Relaxed crystal structures

Y(SeO3)F (P21/m), relaxed in HSE06:
{"group": "P2_1/m", "cell": {"a": 4.393, "b": 7.01, "c": 6.563, "beta": 95.41}, "sites": [["Y", "2e", 0.0388, 0.25, 0.134], ["Se", "2e", 0.8199, 0.25, 0.6512], ["O", "2e", 0.0751, 0.25, 0.4802], ["O", "4f", 0.0547, 0.5749, 0.1802], ["F", "2e", 0.5379, 0.25, 0.1403]]}

TaO2F (P-4m2), relaxed in HSE06:
{"group": "P-4m2", "cell": {"a": 3.804, "c": 4.091}, "sites": [["Ta", "1a", 0, 0, 0], ["O", "2g", 0, 0.5, 0.0594], ["F", "1d", 0, 0, 0.5]]}

Sc(CO3)F (Pmma), relaxed in HSE06:
{"group": "Pmma", "cell": {"a": 6.445, "b": 4.036, "c": 6.001}, "sites": [["Sc", "2e", 0.25, 0, 0.1488], ["C", "2e", 0.25, 0, 0.6978], ["O", "2e", 0.25, 0, 0.4916], ["O", "4i", 0.0847, 0, 0.8187], ["F", "2f", 0.25, 0.5, 0.1381]]}

Zr(BO3)F (Pmma), relaxed in HSE06:
{"group": "Pmma", "cell": {"a": 6.464, "b": 4.179, "c": 6.042}, "sites": [["Zr", "2e", 0.25, 0, 0.1377], ["B", "2e", 0.25, 0, 0.6844], ["O", "2e", 0.25, 0, 0.4647], ["O", "4i", 0.0774, 0, 0.8197], ["F", "2f", 0.25, 0.5, 0.1196]]}

Hf(BO3)F (Pmma), relaxed in HSE06:
{"group": "Pmma", "cell": {"a": 6.434, "b": 4.154, "c": 6.036}, "sites": [["Hf", "2e", 0.25, 0, 0.1366], ["B", "2e", 0.25, 0, 0.6834], ["O", "2e", 0.25, 0, 0.4642], ["O", "4i", 0.077, 0, 0.8201], ["F", "2f", 0.25, 0.5, 0.1194]]}

HfOF2 (P4/mmm), relaxed in HSE06:
{"group": "P4/mmm", "cell": {"a": 4.162, "c": 3.94}, "sites": [["Hf", "1a", 0, 0, 0], ["O", "1b", 0, 0, 0.5], ["F", "2f", 0, 0.5, 0]]}

Hf2O2(CO3)F2 (Amm2), relaxed in HSE06:
{"group": "Amm2", "cell": {"a": 4.13, "b": 13.953, "c": 5.907}, "sites": [["Hf", "4d", 0, 0.1673, 0.1985], ["C", "2a", 0, 0, -0.0159], ["O", "2a", 0, 0, 0.2095], ["O", "4d", 0, 0.0804, 0.889], ["O", "4d", 0, 0.2248, 0.5005], ["F", "4e", 0.5, 0.1496, 0.2068]]}

Sc2(CO3)F4 (Amm2), relaxed in HSE06:
{"group": "Amm2", "cell": {"a": 4.032, "b": 10.167, "c": 6.844}, "sites": [["Sc", "4d", 0, 0.2145, 0.1985], ["C", "2a", 0, 0, -0.0326], ["O", "2a", 0, 0, 0.1565], ["O", "4d", 0, 0.1115, 0.8864], ["F", "4d", 0, 0.1521, 0.4806], ["F", "4e", 0.5, 0.2101, 0.189]]}

Zr(BO3)F (P21/m), relaxed in HSE06:
{"group": "P2_1/m", "cell": {"a": 4.181, "b": 6.442, "c": 6.026, "beta": 89.75}, "sites": [["Zr", "2e", 1.012, 0.25, 0.1376], ["B", "2e", 0.0452, 0.25, 0.6841], ["O", "2e", 0.0575, 0.25, 0.4639], ["O", "4f", 0.0367, 0.0767, 0.8194], ["F", "2e", 0.5128, 0.25, 0.1165]]}

ZrB2O4F2 (Amm2), relaxed in HSE06:
{"group": "Amm2", "cell": {"a": 4.177, "b": 15.361, "c": 4.281}, "sites": [["Zr", "2a", 0, 0, 0], ["B", "4d", 0, 0.2082, 0.8291], ["O", "4d", 0, 0.1259, 0.9407], ["O", "4d", 0, 0.2191, 0.5121], ["F", "2a", 0, 0, 0.48], ["F", "2b", 0.5, 0, 0.0075]]}

ZrB2O4F2 (Fmm2), relaxed in HSE06:
{"group": "Fmm2", "cell": {"a": 6.696, "b": 14.87, "c": 4.438}, "sites": [["Zr", "4a", 0, 0, 0], ["B", "8c", 0, 0.2076, 0.2543], ["O", "8c", 0, 0.1225, 0.15], ["O", "8c", 0, 0.2197, 0.563], ["F", "8d", 0.1851, 0, 0.633]]}

Zr(CO3)F2 (Cmm2), relaxed in HSE06:
{"group": "Cmm2", "cell": {"a": 5.512, "b": 6.195, "c": 5.849}, "sites": [["Zr", "2a", 0, 0, 0], ["O", "2a", 0, 0, 0.3536], ["C", "2a", 0, 0, 0.568], ["O", "4d", 0.196, 0, 0.6869], ["F", "4c", 0.25, 0.25, 0.0511]]}

BiOF (P4/nmm), relaxed in HSE06:
{"group": "P4/nmm", "origin": 2, "cell": {"a": 3.733, "c": 6.256}, "sites": [["Bi", "2c", 0.25, 0.25, 0.2051], ["O", "2a", 0.75, 0.25, 0], ["F", "2c", 0.25, 0.25, 0.6543]]}

Lu(SeO3)F (P21/m), relaxed in HSE06:
{"group": "P2_1/m", "cell": {"a": 4.329, "b": 6.914, "c": 6.498, "beta": 95.04}, "sites": [["Lu", "2e", 0.038, 0.25, 0.1312], ["Se", "2e", 0.8211, 0.25, 0.6498], ["O", "2e", 0.0792, 0.25, 0.4755], ["O", "4f", 0.0496, 0.5737, 0.1794], ["F", "2e", 0.5367, 0.25, 0.1375]]}
